Relaxed crystal structures

Ba2Mg(BO3)2 (R-3m), relaxed in r2SCAN0:
{"group": "R-3m", "cell": {"a": 5.324, "c": 16.512}, "sites": [["Ba", "6c", 0, 0, 0.2238], ["Mg", "3a", 0, 0, 0], ["B", "6c", 0, 0, 0.41], ["O", "18h", 0.1493, 0.8507, 0.5909]]}

K2Ba2TeO6 (C2/c), relaxed in r2SCAN0:
{"group": "C2/c", "cell": {"a": 10.4, "b": 10.128, "c": 7.116, "beta": 91.16}, "sites": [["Te", "4c", 0.25, 0.25, 0], ["K", "4e", 0, 0.2264, 0.25], ["K", "4e", 0, 0.8962, 0.25], ["Ba", "8f", 0.8243, 0.4239, 0.9002], ["O", "8f", 0.1648, 0.0906, 0.0704], ["O", "8f", 0.0874, 0.3394, 0.9427], ["O", "8f", 0.2407, 0.313, 0.2577]]}

Ba2Sr(BO3)2 (C2/c), relaxed in r2SCAN0:
{"group": "C2/c", "cell": {"a": 10.81, "b": 8.98, "c": 6.953, "beta": 96.73}, "sites": [["Sr", "4e", 0, 0.9138, 0.25], ["Ba", "8f", 0.8299, 0.4236, 0.8868], ["B", "8f", 0.1267, 0.2338, 0.1002], ["O", "8f", 0.133, 0.0799, 0.0825], ["O", "8f", 0.0685, 0.3155, 0.9475], ["O", "8f", 0.1796, 0.3024, 0.2659]]}

Ba2Hg(BO3)2 (Pnnm), relaxed in r2SCAN0:
{"group": "Pnnm", "cell": {"a": 5.492, "b": 19.109, "c": 3.941}, "sites": [["Hg", "2a", 0, 0, 0], ["Ba", "4g", -0.0065, 0.3326, 0], ["B", "4g", 0.0396, 0.1465, 0], ["O", "4g", 0.1963, 0.0867, 0], ["O", "4g", 0.7974, 0.1368, 0], ["O", "4g", 0.1655, 0.2071, 0]]}

Ba2Hg(BO3)2 (C2/m), relaxed in r2SCAN0:
{"group": "C2/m", "cell": {"a": 9.255, "b": 5.621, "c": 8.121, "beta": 133.72}, "sites": [["Hg", "2c", 0, 0, 0.5], ["Ba", "4i", 0.4327, 0, 0.1652], ["B", "4i", 0.1441, 0, 0.2454], ["O", "4i", 0.9768, 0, 0.2184], ["O", "8j", 0.2201, 0.2122, 0.2535]]}

Ba2Hg(BO3)2 (C2/m), relaxed in r2SCAN0:
{"group": "C2/m", "cell": {"a": 19.832, "b": 3.934, "c": 5.479, "beta": 101.3}, "sites": [["Hg", "2a", 0, 0, 0], ["Ba", "4i", 0.336, 0, 0.3961], ["B", "4i", 0.1441, 0, 0.1325], ["O", "4i", 0.0861, 0, 0.253], ["O", "4i", 0.1327, 0, 0.8827], ["O", "4i", 0.2043, 0, 0.2966]]}

Ba2Hg(BO3)2 (Pbca), relaxed in r2SCAN0:
{"group": "Pbca", "cell": {"a": 18.914, "b": 6.356, "c": 6.367}, "sites": [["Hg", "4a", 0, 0, 0], ["Ba", "8c", 0.1656, 0.0032, 0.6266], ["B", "8c", 0.1366, 0.0102, 0.1632], ["O", "8c", 0.0974, 0.1178, 0.0056], ["O", "8c", 0.107, 0.6487, 0.771], ["O", "8c", 0.2025, 0.0857, 0.1988]]}

Ba2Hg(BO3)2 (Aea2), relaxed in r2SCAN0:
{"group": "Aea2", "cell": {"a": 6.384, "b": 18.914, "c": 6.35}, "sites": [["Hg", "4a", 0, 0, 0], ["Ba", "8b", 0.0027, 0.1653, 0.614], ["B", "8b", 0.0125, 0.1371, 0.1488], ["O", "8b", 0.1198, 0.0973, -0.0077], ["O", "8b", 0.8532, 0.1075, 0.2556], ["O", "8b", 0.0877, 0.2029, 0.1846]]}

Ba2Hg(BO3)2 (C2/c), relaxed in r2SCAN:
{"group": "C2/c", "cell": {"a": 19.018, "b": 5.545, "c": 7.907, "beta": 91.64}, "sites": [["Hg", "4a", 0, 0, 0], ["Ba", "8f", 0.1693, 0.4788, 0.8707], ["B", "8f", 0.143, 0.039, 0.1161], ["O", "8f", 0.0835, 0.1909, 0.0774], ["O", "8f", 0.1367, 0.7967, 0.1068], ["O", "8f", 0.2018, 0.1697, 0.1546]]}

Ba2Hg(BO3)2 (Pbcn), relaxed in r2SCAN0:
{"group": "Pbcn", "cell": {"a": 18.371, "b": 6.471, "c": 6.494}, "sites": [["Hg", "4c", 0, 0.1253, 0.25], ["Ba", "8d", 0.162, 0.2752, 0.7615], ["B", "8d", 0.138, 0.2664, 0.2827], ["O", "8d", 0.0991, 0.1072, 0.386], ["O", "8d", 0.1044, 0.3644, 0.1261], ["O", "8d", 0.2046, 0.315, 0.356]]}

Ba2Cd(BO3)2 (Ccce), relaxed in r2SCAN0:
{"group": "Ccce", "origin": 2, "cell": {"a": 6.054, "b": 19.541, "c": 6.052}, "sites": [["Ba", "8f", 0, 0.5836, 0.25], ["Cd", "4a", 0, 0.25, 0.25], ["B", "8f", 0, 0.1195, 0.25], ["O", "8f", 0, 0.0502, 0.25], ["O", "16i", 0.1385, 0.1556, 0.1114]]}
